Relaxed structures: R-3m NaErS2(10-14) on F-43m ZnS(110)

2 cells of NaErS2(10-14) on 3 of ZnS(110), with [1-210] along [1-10]; the film is strained by +1.3% and −3.0% in the plane and +0.6% along its normal. The learned potential PET-MAD placed the film on the substrate, for up to three pairs of terminations. DFT then relaxed up to 6 Å on each side of the interface, with the rest of the substrate held and the rest of the film rigid, and the same atoms of each slab alone.

The interface (14 Er, 14 Na, 58 S and 30 Zn atoms), relaxed in r2SCAN+rVV10:
116
Lattice="3.7975 0 0 0 16.1114 0 0 0 50.4" pbc="T T F"
S 3.796 4.121 6.791
S 3.796 9.491 6.791
S 3.796 14.861 6.791
Zn 1.896 3.067 7.356
Zn 1.896 8.438 7.356
Zn 1.896 13.809 7.356
Zn 0.002 5.366 8.731
Zn 0.002 10.737 8.731
Zn 0.002 16.107 8.731
S 1.9 1.343 8.833
S 1.9 6.714 8.833
S 1.9 12.084 8.833
Zn 1.9 2.696 10.739
S 0.001 4.047 10.69
Zn 1.9 8.066 10.739
S 0.001 9.418 10.69
Zn 1.9 13.437 10.739
S 0.001 14.788 10.69
Zn 0 0 12.61
S 1.899 1.343 12.61
Zn 0 5.37 12.61
S 1.899 6.713 12.61
Zn 0 10.741 12.61
S 1.899 12.084 12.61
Zn 1.899 2.685 14.508
S 0 4.028 14.508
Zn 1.899 8.056 14.508
S 0 9.398 14.508
Zn 1.899 13.426 14.508
S 0 14.769 14.508
Zn 0 0 16.407
S 1.899 1.343 16.407
Zn 0 5.37 16.407
S 1.899 6.713 16.407
Zn 0 10.741 16.407
S 1.899 12.084 16.407
Zn 1.899 2.685 18.306
S 0 4.028 18.306
Zn 1.899 8.056 18.306
S 0 9.398 18.306
Zn 1.899 13.426 18.306
S 0 14.769 18.306
S 1.899 1.32 20.132
Zn 0.001 0.04 20.151
Zn 0.001 5.399 20.214
S 1.899 12.016 20.169
S 1.899 6.779 20.27
Zn 0.001 10.664 20.297
Zn 1.9 13.555 21.867
S 0.001 3.89 21.99
S 0.001 14.828 22.029
Zn 1.9 2.577 22.066
Zn 1.9 8.061 22.258
S 0.001 9.465 22.38
Zn 0.002 0.065 23.935
Zn 0.002 5.074 23.929
S 1.901 6.437 23.936
S 1.901 12.449 23.866
S 1.9 1.299 23.954
Zn 0.002 11.186 24.05
S 0.003 3.941 26.084
Er 1.901 13.368 26.443
S 0.003 15.31 26.392
Na 1.901 1.812 26.526
Er 1.901 5.777 26.529
S 0.003 11.468 26.547
Na 1.901 9.524 26.676
S 0.003 7.613 26.757
S 1.901 5.576 29.244
S 1.901 13.632 29.168
Er 0.003 15.514 29.239
S 1.901 1.329 29.347
Na 0.003 3.523 29.301
Er 0.003 7.492 29.374
Na 0.003 11.483 29.373
S 1.901 9.402 29.487
S 0.003 7.476 32.033
S 0.003 15.532 32.033
Er 1.901 1.373 32.13
Na 1.901 5.401 32.131
Er 1.901 9.429 32.13
Na 1.901 13.457 32.131
S 0.002 3.328 32.229
S 0.002 11.384 32.229
S 1.902 1.371 34.84
S 1.902 9.427 34.84
Er 0.003 3.323 34.936
Na 0.002 7.351 34.937
Er 0.003 11.379 34.936
Na 0.002 15.407 34.937
S 1.901 5.279 35.036
S 1.901 13.334 35.036
S 0.003 3.321 37.646
S 0.003 11.377 37.646
Na 1.901 1.246 37.744
Er 1.901 5.274 37.743
Na 1.901 9.302 37.744
Er 1.901 13.329 37.743
S 0.002 7.229 37.842
S 0.002 15.285 37.842
S 1.902 5.311 40.497
S 1.902 13.366 40.497
S 1.901 1.124 40.61
Na 0.002 3.231 40.606
Er 0.003 7.225 40.602
S 1.901 9.18 40.61
Na 0.002 11.286 40.606
Er 0.003 15.281 40.602
Er 1.902 1.268 43.259
S 0.005 7.36 43.345
Er 1.902 9.323 43.259
S 0.005 15.415 43.345
Na 1.905 5.166 43.421
Na 1.905 13.222 43.421
S 0.005 3.079 43.558
S 0.005 11.135 43.558

The strained slab of R-3m NaErS2(10-14) alone (14 Er, 14 Na and 28 S atoms), relaxed in r2SCAN+rVV10:
56
Lattice="3.7975 0 0 0 16.1114 0 0 0 30.72" pbc="T T F"
S 0.005 3.698 6.801
S 0.005 11.753 6.801
Na 1.904 1.575 6.904
Na 1.904 9.631 6.904
S 0.005 7.41 7.011
S 0.005 15.466 7.011
Er 1.904 5.481 7.113
Er 1.904 13.536 7.113
Na 0.005 3.483 9.711
S 1.904 5.619 9.717
Er 0.005 7.548 9.73
Na 0.005 11.539 9.711
S 1.904 13.675 9.717
Er 0.005 15.604 9.73
S 1.904 1.379 9.834
S 1.904 9.435 9.834
S 0.005 7.533 12.455
S 0.005 15.588 12.455
Er 1.903 1.43 12.551
Na 1.903 5.458 12.553
Er 1.903 9.485 12.551
Na 1.903 13.513 12.553
S 0.004 3.385 12.651
S 0.004 11.441 12.651
S 1.904 1.427 15.261
S 1.904 9.483 15.261
Er 0.005 3.38 15.358
Na 0.004 7.408 15.359
Er 0.005 11.436 15.358
Na 0.004 15.464 15.359
S 1.903 5.335 15.457
S 1.903 13.391 15.457
S 0.005 3.378 18.068
S 0.005 11.434 18.068
Na 1.903 1.303 18.166
Er 1.903 5.33 18.164
Na 1.903 9.359 18.166
Er 1.903 13.386 18.164
S 0.004 7.286 18.264
S 0.004 15.341 18.264
S 1.904 5.367 20.919
S 1.904 13.423 20.919
S 1.903 1.181 21.031
Na 0.004 3.287 21.028
Er 0.005 7.282 21.024
S 1.903 9.236 21.031
Na 0.004 11.343 21.028
Er 0.005 15.337 21.024
Er 1.904 1.324 23.68
Er 1.904 9.38 23.68
Na 1.907 5.223 23.843
S 0.007 7.416 23.767
Na 1.907 13.278 23.843
S 0.007 15.472 23.767
S 0.007 3.136 23.98
S 0.007 11.191 23.98
